Relaxed structures from a DFT study of these cases:
- the reaction MoCl5 → MoCl4* + Cl* at a full inhibitor layer of benzenethiol (bound by PhSH → C6H5* + S* + ½ H2; 2.0 per nm²), less one molecule per cell, on bare Mo(110)
- MoCl5 adsorbed on a full inhibitor layer of benzenethiol (bound by PhSH → C6H5* + S* + ½ H2; 2.0 per nm²), less one molecule per cell, on bare Mo(110)
- MoCl5 adsorbed on a full inhibitor layer of benzenethiol (bound by PhSH → C6H5* + S* + ½ H2; 2.0 per nm²) on bare Mo(110)
- the reaction MoCl5 → MoCl4* + Cl* at a full inhibitor layer of benzenethiol (bound by PhSH → C6H5* + S* + ½ H2; 2.0 per nm²) on bare Mo(110)

They can include metastable forms and reference structures, such as a clean host or a free molecule. Learned potentials proposed many of the starting structures, and made any amorphous part.

A slab (C12H10Mo88S2), relaxed in r2SCAN+rVV10 with the first 44 atoms held:
112
Lattice="12.9631 0 0 -6.1003 11.8623 0 0 0 22.5" pbc="T T F"
Mo 6.482 0 6
Mo 9.15 0.539 6
Mo 11.819 1.078 6
Mo 1.525 1.618 6
Mo 4.194 2.157 6
Mo 6.863 2.696 6
Mo 9.532 3.235 6
Mo -0.762 3.774 6
Mo 1.906 4.314 6
Mo 4.575 4.853 6
Mo 7.244 5.392 6
Mo -3.05 5.931 6
Mo -0.381 6.47 6
Mo 2.288 7.01 6
Mo 4.957 7.549 6
Mo 7.625 8.088 6
Mo -2.669 8.627 6
Mo 0 9.166 6
Mo 2.669 9.706 6
Mo 5.338 10.245 6
Mo -4.957 10.784 6
Mo -2.288 11.323 6
Mo 0 0 8.223
Mo 2.669 0.539 8.223
Mo 5.338 1.078 8.223
Mo 8.007 1.618 8.223
Mo 10.676 2.157 8.223
Mo 0.381 2.696 8.223
Mo 3.05 3.235 8.223
Mo 5.719 3.774 8.223
Mo 8.388 4.314 8.223
Mo -1.906 4.853 8.223
Mo 0.763 5.392 8.223
Mo 3.431 5.931 8.223
Mo 6.1 6.47 8.223
Mo 8.769 7.01 8.223
Mo -1.525 7.549 8.223
Mo 1.144 8.088 8.223
Mo 3.813 8.627 8.223
Mo 6.482 9.166 8.223
Mo -3.813 9.706 8.223
Mo -1.144 10.245 8.223
Mo 1.525 10.784 8.223
Mo 4.194 11.323 8.223
Mo 4.195 2.168 10.446
Mo 6.84 2.703 10.44
Mo 9.492 3.239 10.432
Mo 1.882 4.323 10.439
Mo -3.027 5.932 10.443
Mo 5.353 10.245 10.431
Mo -4.942 10.786 10.407
Mo -2.278 11.314 10.447
Mo 9.151 0.544 10.508
Mo 11.81 1.071 10.482
Mo 1.521 1.626 10.468
Mo -0.774 3.757 10.469
Mo 4.563 4.849 10.452
Mo 7.251 5.423 10.458
Mo -0.366 6.476 10.454
Mo 2.294 7.015 10.451
Mo 4.957 7.544 10.471
Mo 7.63 8.099 10.476
Mo -2.68 8.605 10.491
Mo -0.006 9.162 10.451
Mo 2.692 9.708 10.478
Mo 0.395 11.858 10.451
Mo -1.882 4.824 12.536
Mo 5.273 1.086 12.627
Mo 8.041 1.636 12.647
Mo 3.019 3.232 12.627
Mo 8.384 4.261 12.578
Mo 0.759 5.418 12.562
Mo 3.439 5.926 12.584
Mo 6.03 6.491 12.646
Mo -1.496 7.609 12.638
Mo 1.152 8.084 12.608
Mo 3.795 8.634 12.588
Mo 6.513 9.117 12.65
Mo -1.117 10.257 12.596
Mo 1.461 10.73 12.627
Mo -6.091 11.845 12.568
Mo 10.652 2.229 12.654
Mo 0.389 2.719 12.667
Mo 5.798 3.84 12.669
Mo 8.879 6.884 12.732
Mo -3.839 9.81 12.693
Mo 4.248 11.245 12.708
Mo 2.672 0.493 12.753
C 7.273 7.685 14.158
C 4.864 2.856 14.307
S 8.689 0.059 14.379
S 12.109 1.351 14.36
C 7.847 9.042 14.537
C -3.011 7.757 14.612
C 5.272 1.521 14.77
C 3.537 3.275 14.779
C 7.855 6.519 14.796
C -3.682 9.067 14.776
C 4.268 0.529 14.939
H -1.934 7.75 14.873
C 2.875 0.89 14.967
C 2.535 2.294 14.969
C 9.249 6.55 14.994
H 7.276 5.652 15.107
H 6.271 1.345 15.152
H 3.38 4.282 15.153
H 7.257 9.705 15.174
H -1.549 11.41 15.314
H 2.161 0.195 15.399
H 1.569 2.579 15.373
H 9.782 5.703 15.417
H -3.304 9.741 15.543

A slab (C12Cl5H10Mo89S2), relaxed in r2SCAN+rVV10 with the first 44 atoms held:
118
Lattice="12.9631 0 0 -6.1003 11.8623 0 0 0 25" pbc="T T F"
Mo 6.482 0 6
Mo 9.15 0.539 6
Mo 11.819 1.078 6
Mo 1.525 1.618 6
Mo 4.194 2.157 6
Mo 6.863 2.696 6
Mo 9.532 3.235 6
Mo -0.762 3.774 6
Mo 1.906 4.314 6
Mo 4.575 4.853 6
Mo 7.244 5.392 6
Mo -3.05 5.931 6
Mo -0.381 6.47 6
Mo 2.288 7.01 6
Mo 4.957 7.549 6
Mo 7.625 8.088 6
Mo -2.669 8.627 6
Mo 0 9.166 6
Mo 2.669 9.706 6
Mo 5.338 10.245 6
Mo -4.957 10.784 6
Mo -2.288 11.323 6
Mo 0 0 8.223
Mo 2.669 0.539 8.223
Mo 5.338 1.078 8.223
Mo 8.007 1.618 8.223
Mo 10.676 2.157 8.223
Mo 0.381 2.696 8.223
Mo 3.05 3.235 8.223
Mo 5.719 3.774 8.223
Mo 8.388 4.314 8.223
Mo -1.906 4.853 8.223
Mo 0.763 5.392 8.223
Mo 3.431 5.931 8.223
Mo 6.1 6.47 8.223
Mo 8.769 7.01 8.223
Mo -1.525 7.549 8.223
Mo 1.144 8.088 8.223
Mo 3.813 8.627 8.223
Mo 6.482 9.166 8.223
Mo -3.813 9.706 8.223
Mo -1.144 10.245 8.223
Mo 1.525 10.784 8.223
Mo 4.194 11.323 8.223
Mo 1.514 1.619 10.434
Mo 6.82 2.691 10.416
Mo 9.494 3.241 10.441
Mo -3.037 5.925 10.414
Mo -0.008 9.182 10.437
Mo 5.351 10.235 10.413
Mo -4.938 10.774 10.379
Mo -2.288 11.319 10.427
Mo 9.151 0.538 10.487
Mo 11.811 1.075 10.475
Mo 4.18 2.174 10.458
Mo -0.78 3.748 10.488
Mo 1.887 4.323 10.481
Mo 4.572 4.825 10.482
Mo 7.242 5.414 10.478
Mo -0.368 6.468 10.464
Mo 2.302 7.021 10.454
Mo 4.952 7.521 10.48
Mo 7.635 8.1 10.455
Mo -2.664 8.606 10.477
Mo 2.673 9.718 10.499
Mo 0.389 11.852 10.454
Mo -6.058 11.829 12.516
Mo 5.233 1.098 12.629
Mo 7.91 1.699 12.603
Mo 2.949 3.139 12.645
Mo 8.369 4.27 12.573
Mo -1.908 4.76 12.58
Mo 0.768 5.449 12.643
Mo 6.126 6.576 12.619
Mo -1.537 7.544 12.572
Mo 6.577 9.116 12.624
Mo -1.116 10.234 12.58
Mo 1.506 10.842 12.648
Mo 2.643 0.458 12.715
Mo 10.535 2.158 12.676
Mo 0.314 2.68 12.723
Mo 3.397 5.95 12.735
Mo 8.926 6.87 12.743
Mo 1.164 8.065 12.71
Mo 3.904 8.727 12.659
Mo -3.8 9.789 12.663
Mo 4.275 11.279 12.693
Mo 5.752 3.814 12.82
C 7.396 7.673 14.16
S 8.811 0.332 14.332
S 12.046 1.15 14.33
C 4.728 2.651 14.291
C 7.899 9.059 14.522
Cl -0.395 4.432 14.561
Cl 5.147 5.482 14.556
Mo 2.391 7.13 14.595
C -2.907 7.85 14.63
Cl 0.312 9.728 14.597
C 5.156 1.342 14.802
C 3.412 3.082 14.802
C 8.017 6.551 14.843
C -3.625 9.136 14.756
H -1.832 7.882 14.874
C 4.146 0.367 14.977
C 2.758 0.714 14.965
C 2.417 2.109 14.997
C 9.402 6.638 15.032
H 6.148 1.177 15.205
H 3.245 4.07 15.211
H 7.486 5.67 15.183
Cl 3.975 8.817 15.182
H 7.285 9.695 15.166
H -1.678 11.249 15.345
H 2.038 0.004 15.357
H 1.466 2.399 15.428
H 9.97 5.815 15.45
H -3.268 9.832 15.512
Cl 1.619 6.07 16.517
